Relaxed structures from a DFT study of these cases:
- TiBr4 adsorbed on bare Cu(111)
- the reaction TiBr4 → TiBr3* + Br* on bare Cu(111)

They can include metastable forms and reference structures, such as a clean host or a free molecule. Learned potentials proposed many of the starting structures, and made any amorphous part.

A slab (Br4Cu64Ti), relaxed in r2SCAN+rVV10 with the first 32 atoms held:
69
Lattice="10.07 0 0 -5.035 8.7209 0 0 0 25" pbc="T T F"
Cu 0 1.454 6
Cu 2.518 1.454 6
Cu 5.035 1.454 6
Cu 7.552 1.454 6
Cu -1.259 3.634 6
Cu 1.259 3.634 6
Cu 3.776 3.634 6
Cu 6.294 3.634 6
Cu -2.518 5.814 6
Cu 0 5.814 6
Cu 2.518 5.814 6
Cu 5.035 5.814 6
Cu -3.776 7.994 6
Cu -1.259 7.994 6
Cu 1.259 7.994 6
Cu 3.776 7.994 6
Cu 1.259 0.727 8.056
Cu 3.776 0.727 8.056
Cu 6.294 0.727 8.056
Cu 8.811 0.727 8.056
Cu 0 2.907 8.056
Cu 2.518 2.907 8.056
Cu 5.035 2.907 8.056
Cu 7.552 2.907 8.056
Cu -1.259 5.087 8.056
Cu 1.259 5.087 8.056
Cu 3.776 5.087 8.056
Cu 6.294 5.087 8.056
Cu -2.518 7.267 8.056
Cu 0 7.267 8.056
Cu 2.518 7.267 8.056
Cu 5.035 7.267 8.056
Cu 2.494 0.013 10.146
Cu 5.031 0.004 10.097
Cu 7.553 0.006 10.108
Cu 1.282 2.2 10.054
Cu 3.766 2.185 10.103
Cu 6.296 2.182 10.112
Cu 8.773 2.203 10.073
Cu -0.006 4.343 10.148
Cu -2.507 4.365 10.121
Cu 2.51 4.359 10.102
Cu 5.033 4.366 10.089
Cu -1.266 6.543 10.097
Cu 1.254 6.546 10.097
Cu -3.774 6.557 10.12
Cu 3.772 6.553 10.113
Cu 5.029 8.685 10.075
Cu -0.004 1.461 11.915
Cu 5.028 1.456 12.108
Cu 6.282 3.647 12.127
Cu 3.804 3.658 12.129
Cu -2.515 5.823 12.123
Cu -0.007 5.829 12.133
Cu 2.508 5.819 12.107
Cu 5.032 5.81 12.128
Cu -1.257 7.993 12.131
Cu 1.222 7.984 12.135
Cu 2.525 1.471 12.182
Cu 7.531 1.46 12.171
Cu 1.27 3.645 12.183
Cu 3.761 7.987 12.178
Cu -1.263 3.631 12.263
Cu -3.788 8.004 12.261
Ti -0.007 1.446 14.233
Br 7.841 0.161 14.483
Br 2.206 2.72 14.508
Br -1.234 3.549 14.803
Br -3.832 8.05 14.797

A slab (Br4Cu64Ti), relaxed in r2SCAN+rVV10 with the first 32 atoms held:
69
Lattice="10.07 0 0 -5.035 8.7209 0 0 0 25" pbc="T T F"
Cu 0 1.454 6
Cu 2.518 1.454 6
Cu 5.035 1.454 6
Cu 7.552 1.454 6
Cu -1.259 3.634 6
Cu 1.259 3.634 6
Cu 3.776 3.634 6
Cu 6.294 3.634 6
Cu -2.518 5.814 6
Cu 0 5.814 6
Cu 2.518 5.814 6
Cu 5.035 5.814 6
Cu -3.776 7.994 6
Cu -1.259 7.994 6
Cu 1.259 7.994 6
Cu 3.776 7.994 6
Cu 1.259 0.727 8.056
Cu 3.776 0.727 8.056
Cu 6.294 0.727 8.056
Cu 8.811 0.727 8.056
Cu 0 2.907 8.056
Cu 2.518 2.907 8.056
Cu 5.035 2.907 8.056
Cu 7.552 2.907 8.056
Cu -1.259 5.087 8.056
Cu 1.259 5.087 8.056
Cu 3.776 5.087 8.056
Cu 6.294 5.087 8.056
Cu -2.518 7.267 8.056
Cu 0 7.267 8.056
Cu 2.518 7.267 8.056
Cu 5.035 7.267 8.056
Cu 5.013 0.003 10.119
Cu 7.543 0.005 10.09
Cu 1.252 2.185 10.098
Cu 3.772 2.183 10.096
Cu 6.28 2.197 10.119
Cu 8.803 2.192 10.11
Cu 7.547 4.325 10.074
Cu -0.011 4.367 10.105
Cu 2.51 4.364 10.098
Cu 5.047 4.373 10.148
Cu 1.245 6.541 10.11
Cu 3.776 6.545 10.104
Cu -1.231 6.563 10.074
Cu 6.26 6.56 10.053
Cu -2.523 8.704 10.147
Cu 5.031 8.719 10.103
Cu -2.53 5.82 11.913
Cu -0.007 1.46 12.107
Cu 2.508 1.469 12.132
Cu 5.017 1.463 12.12
Cu 7.539 1.45 12.126
Cu 1.278 3.622 12.135
Cu 3.758 3.633 12.132
Cu 2.508 5.816 12.107
Cu 1.254 8.007 12.126
Cu 3.733 8.019 12.131
Cu -1.26 3.626 12.171
Cu 0.005 5.819 12.172
Cu 5.012 5.832 12.184
Cu -3.803 8.006 12.181
Cu 6.29 3.644 12.262
Cu -1.271 7.992 12.262
Ti -2.518 5.811 14.229
Br -0.292 4.531 14.48
Br 5.331 7.087 14.5
Br 6.344 3.7 14.807
Br -1.301 7.916 14.808

A slab (Br4Cu64Ti), relaxed in r2SCAN+rVV10 with the first 32 atoms held:
69
Lattice="10.07 0 0 -5.035 8.7209 0 0 0 25" pbc="T T F"
Cu 0 1.454 6
Cu 2.518 1.454 6
Cu 5.035 1.454 6
Cu 7.552 1.454 6
Cu -1.259 3.634 6
Cu 1.259 3.634 6
Cu 3.776 3.634 6
Cu 6.294 3.634 6
Cu -2.518 5.814 6
Cu 0 5.814 6
Cu 2.518 5.814 6
Cu 5.035 5.814 6
Cu -3.776 7.994 6
Cu -1.259 7.994 6
Cu 1.259 7.994 6
Cu 3.776 7.994 6
Cu 1.259 0.727 8.056
Cu 3.776 0.727 8.056
Cu 6.294 0.727 8.056
Cu 8.811 0.727 8.056
Cu 0 2.907 8.056
Cu 2.518 2.907 8.056
Cu 5.035 2.907 8.056
Cu 7.552 2.907 8.056
Cu -1.259 5.087 8.056
Cu 1.259 5.087 8.056
Cu 3.776 5.087 8.056
Cu 6.294 5.087 8.056
Cu -2.518 7.267 8.056
Cu 0 7.267 8.056
Cu 2.518 7.267 8.056
Cu 5.035 7.267 8.056
Cu 2.493 0.013 10.148
Cu 5.029 0.005 10.097
Cu 7.563 0.014 10.146
Cu 1.287 2.202 10.074
Cu 3.763 2.171 10.122
Cu 6.296 2.169 10.121
Cu 8.772 2.202 10.076
Cu -2.516 4.358 10.113
Cu -0.005 4.357 10.107
Cu 2.506 4.356 10.111
Cu 5.029 4.36 10.091
Cu -1.264 6.542 10.098
Cu 1.252 6.543 10.097
Cu 3.774 6.548 10.102
Cu 6.285 6.546 10.103
Cu 5.029 8.691 10.053
Cu -0.008 1.453 11.915
Cu 5.029 1.447 12.124
Cu 3.778 3.64 12.131
Cu 6.276 3.637 12.126
Cu -2.524 5.82 12.109
Cu -0.009 5.849 12.135
Cu 2.508 5.819 12.107
Cu 5.027 5.779 12.13
Cu -1.256 7.995 12.132
Cu 1.241 7.99 12.134
Cu -1.274 3.65 12.178
Cu 1.259 3.65 12.169
Cu -3.789 7.981 12.184
Cu 3.772 7.98 12.177
Cu 2.503 1.462 12.262
Cu 7.551 1.455 12.265
Ti -0.002 1.456 14.232
Br -0.039 4.023 14.485
Br 5.073 7.616 14.501
Br 7.636 1.423 14.806
Br 2.434 1.49 14.801

A slab (Br4Cu64Ti), relaxed in r2SCAN+rVV10 with the first 32 atoms held:
69
Lattice="10.07 0 0 -5.035 8.7209 0 0 0 25" pbc="T T F"
Cu 0 1.454 6
Cu 2.518 1.454 6
Cu 5.035 1.454 6
Cu 7.552 1.454 6
Cu -1.259 3.634 6
Cu 1.259 3.634 6
Cu 3.776 3.634 6
Cu 6.294 3.634 6
Cu -2.518 5.814 6
Cu 0 5.814 6
Cu 2.518 5.814 6
Cu 5.035 5.814 6
Cu -3.776 7.994 6
Cu -1.259 7.994 6
Cu 1.259 7.994 6
Cu 3.776 7.994 6
Cu 1.259 0.727 8.056
Cu 3.776 0.727 8.056
Cu 6.294 0.727 8.056
Cu 8.811 0.727 8.056
Cu 0 2.907 8.056
Cu 2.518 2.907 8.056
Cu 5.035 2.907 8.056
Cu 7.552 2.907 8.056
Cu -1.259 5.087 8.056
Cu 1.259 5.087 8.056
Cu 3.776 5.087 8.056
Cu 6.294 5.087 8.056
Cu -2.518 7.267 8.056
Cu 0 7.267 8.056
Cu 2.518 7.267 8.056
Cu 5.035 7.267 8.056
Cu -1.262 2.187 10.102
Cu 1.249 2.187 10.102
Cu 3.771 2.181 10.097
Cu 6.287 2.182 10.096
Cu -0.006 4.331 10.054
Cu -2.507 4.374 10.148
Cu 2.494 4.374 10.145
Cu 5.029 4.365 10.097
Cu 3.763 6.531 10.12
Cu 6.295 6.53 10.121
Cu -1.298 6.562 10.074
Cu 1.287 6.564 10.075
Cu -2.517 8.718 10.111
Cu -0.006 8.717 10.108
Cu 2.504 8.719 10.112
Cu 5.029 8.72 10.089
Cu -0.007 5.814 11.915
Cu -0.007 1.418 12.13
Cu 2.511 1.458 12.108
Cu 5.025 1.49 12.134
Cu 7.542 1.46 12.107
Cu 3.777 3.632 12.131
Cu 6.276 3.632 12.132
Cu 5.027 5.808 12.122
Cu -3.794 7.998 12.126
Cu 3.778 7.999 12.127
Cu -1.262 3.618 12.183
Cu 1.248 3.619 12.18
Cu -1.275 8.01 12.171
Cu 1.256 8.012 12.179
Cu -2.518 5.818 12.265
Cu 2.503 5.819 12.262
Ti 0.005 5.82 14.232
Br -0.007 3.268 14.507
Br 0.015 8.381 14.49
Br -2.432 5.838 14.805
Br 2.442 5.813 14.801

A slab (Br4Cu64Ti), relaxed in r2SCAN+rVV10 with the first 32 atoms held:
69
Lattice="10.07 0 0 -5.035 8.7209 0 0 0 25" pbc="T T F"
Cu 0 1.454 6
Cu 2.518 1.454 6
Cu 5.035 1.454 6
Cu 7.552 1.454 6
Cu -1.259 3.634 6
Cu 1.259 3.634 6
Cu 3.776 3.634 6
Cu 6.294 3.634 6
Cu -2.518 5.814 6
Cu 0 5.814 6
Cu 2.518 5.814 6
Cu 5.035 5.814 6
Cu -3.776 7.994 6
Cu -1.259 7.994 6
Cu 1.259 7.994 6
Cu 3.776 7.994 6
Cu 1.259 0.727 8.056
Cu 3.776 0.727 8.056
Cu 6.294 0.727 8.056
Cu 8.811 0.727 8.056
Cu 0 2.907 8.056
Cu 2.518 2.907 8.056
Cu 5.035 2.907 8.056
Cu 7.552 2.907 8.056
Cu -1.259 5.087 8.056
Cu 1.259 5.087 8.056
Cu 3.776 5.087 8.056
Cu 6.294 5.087 8.056
Cu -2.518 7.267 8.056
Cu 0 7.267 8.056
Cu 2.518 7.267 8.056
Cu 5.035 7.267 8.056
Cu 0.01 0.004 10.12
Cu 7.55 0.005 10.09
Cu -1.257 2.196 10.12
Cu 1.251 2.183 10.096
Cu 3.771 2.185 10.096
Cu 6.289 2.192 10.111
Cu 7.547 4.325 10.074
Cu -0.023 4.374 10.147
Cu 2.514 4.364 10.096
Cu 5.035 4.368 10.108
Cu 1.248 6.545 10.103
Cu 3.779 6.542 10.113
Cu -1.236 6.56 10.054
Cu 6.255 6.564 10.075
Cu -2.524 8.705 10.146
Cu -0.007 8.719 10.102
Cu -2.522 5.82 11.915
Cu 7.549 1.449 12.128
Cu 0.001 1.463 12.123
Cu 2.51 1.469 12.133
Cu 5.025 1.459 12.107
Cu 1.26 3.632 12.132
Cu 3.74 3.622 12.134
Cu 2.51 5.816 12.108
Cu 1.286 8.018 12.13
Cu 3.765 8.007 12.127
Cu 6.278 3.624 12.173
Cu 0.007 5.83 12.183
Cu 5.014 5.819 12.177
Cu -1.248 8.005 12.179
Cu -1.272 3.643 12.261
Cu -3.779 7.992 12.261
Ti -2.527 5.818 14.232
Br 5.308 4.563 14.488
Br -0.297 7.069 14.504
Br -1.338 3.693 14.801
Br -3.724 7.938 14.802

A slab (Br4Cu64Ti), relaxed in r2SCAN+rVV10 with the first 32 atoms held:
69
Lattice="10.07 0 0 -5.035 8.7209 0 0 0 25" pbc="T T F"
Cu 0 1.454 6
Cu 2.518 1.454 6
Cu 5.035 1.454 6
Cu 7.552 1.454 6
Cu -1.259 3.634 6
Cu 1.259 3.634 6
Cu 3.776 3.634 6
Cu 6.294 3.634 6
Cu -2.518 5.814 6
Cu 0 5.814 6
Cu 2.518 5.814 6
Cu 5.035 5.814 6
Cu -3.776 7.994 6
Cu -1.259 7.994 6
Cu 1.259 7.994 6
Cu 3.776 7.994 6
Cu 1.259 0.727 8.056
Cu 3.776 0.727 8.056
Cu 6.294 0.727 8.056
Cu 8.811 0.727 8.056
Cu 0 2.907 8.056
Cu 2.518 2.907 8.056
Cu 5.035 2.907 8.056
Cu 7.552 2.907 8.056
Cu -1.259 5.087 8.056
Cu 1.259 5.087 8.056
Cu 3.776 5.087 8.056
Cu 6.294 5.087 8.056
Cu -2.518 7.267 8.056
Cu 0 7.267 8.056
Cu 2.518 7.267 8.056
Cu 5.035 7.267 8.056
Cu 2.518 0.003 10.111
Cu 4.997 0.024 10.071
Cu 7.575 0.02 10.054
Cu 10.058 0.005 10.102
Cu 1.256 2.186 10.088
Cu 3.786 2.185 10.121
Cu 6.287 2.164 10.149
Cu 8.802 2.18 10.102
Cu -0.006 4.373 10.114
Cu 2.519 4.377 10.12
Cu 5.027 4.364 10.096
Cu 7.547 4.367 10.097
Cu -1.259 6.548 10.107
Cu 1.252 6.505 10.076
Cu 6.29 6.545 10.097
Cu 3.752 6.554 10.145
Cu 1.253 8.001 11.915
Cu 0.026 1.479 12.127
Cu 2.504 1.468 12.128
Cu -1.27 3.64 12.107
Cu 1.256 3.63 12.127
Cu 3.778 3.644 12.123
Cu 6.286 3.651 12.133
Cu -2.555 5.805 12.136
Cu 5.037 5.815 12.132
Cu -3.784 7.998 12.109
Cu 7.563 1.465 12.187
Cu -0.016 5.808 12.181
Cu -1.282 8.003 12.165
Cu 3.784 8.012 12.182
Cu 5.029 1.451 12.265
Cu 2.506 5.825 12.26
Ti 1.233 7.983 14.232
Br 8.473 0.554 14.503
Br -0.979 6.682 14.481
Br 5.029 1.359 14.808
Br 2.46 5.879 14.804

A slab (Br4Cu64Ti), relaxed in r2SCAN+rVV10 with the first 32 atoms held:
69
Lattice="10.07 0 0 -5.035 8.7209 0 0 0 25" pbc="T T F"
Cu 0 1.454 6
Cu 2.518 1.454 6
Cu 5.035 1.454 6
Cu 7.552 1.454 6
Cu -1.259 3.634 6
Cu 1.259 3.634 6
Cu 3.776 3.634 6
Cu 6.294 3.634 6
Cu -2.518 5.814 6
Cu 0 5.814 6
Cu 2.518 5.814 6
Cu 5.035 5.814 6
Cu -3.776 7.994 6
Cu -1.259 7.994 6
Cu 1.259 7.994 6
Cu 3.776 7.994 6
Cu 1.259 0.727 8.056
Cu 3.776 0.727 8.056
Cu 6.294 0.727 8.056
Cu 8.811 0.727 8.056
Cu 0 2.907 8.056
Cu 2.518 2.907 8.056
Cu 5.035 2.907 8.056
Cu 7.552 2.907 8.056
Cu -1.259 5.087 8.056
Cu 1.259 5.087 8.056
Cu 3.776 5.087 8.056
Cu 6.294 5.087 8.056
Cu -2.518 7.267 8.056
Cu 0 7.267 8.056
Cu 2.518 7.267 8.056
Cu 5.035 7.267 8.056
Cu 2.512 0.02 10.114
Cu 5.028 0.013 10.107
Cu 7.549 0.017 10.125
Cu 10.063 0.003 10.096
Cu 1.264 2.195 10.137
Cu 3.774 2.183 10.116
Cu 6.294 2.172 10.133
Cu 8.799 2.161 10.059
Cu 0.019 4.371 10.057
Cu 2.511 4.353 10.142
Cu 5.016 4.356 10.112
Cu 7.528 4.381 10.056
Cu -3.773 6.537 10.116
Cu -1.278 6.532 10.117
Cu 1.251 6.544 10.091
Cu 3.768 6.548 10.089
Cu -1.268 3.643 11.956
Cu -0.014 1.459 12.125
Cu 6.307 3.654 12.106
Cu -0.01 5.822 12.136
Cu 2.51 5.837 12.129
Cu 5.012 5.834 12.122
Cu -3.794 7.999 12.12
Cu -1.267 7.974 12.115
Cu 1.258 7.982 12.121
Cu 3.775 7.99 12.132
Cu 2.485 1.44 12.187
Cu 5.061 1.425 12.162
Cu 7.575 1.466 12.248
Cu 1.203 3.661 12.221
Cu 3.765 3.668 12.179
Cu -2.528 5.808 12.248
Br 3.855 2.149 14.184
Ti -1.393 3.707 14.279
Br 7.831 1.554 14.919
Br -2.886 5.49 14.886
Br 0.825 4.151 15.023
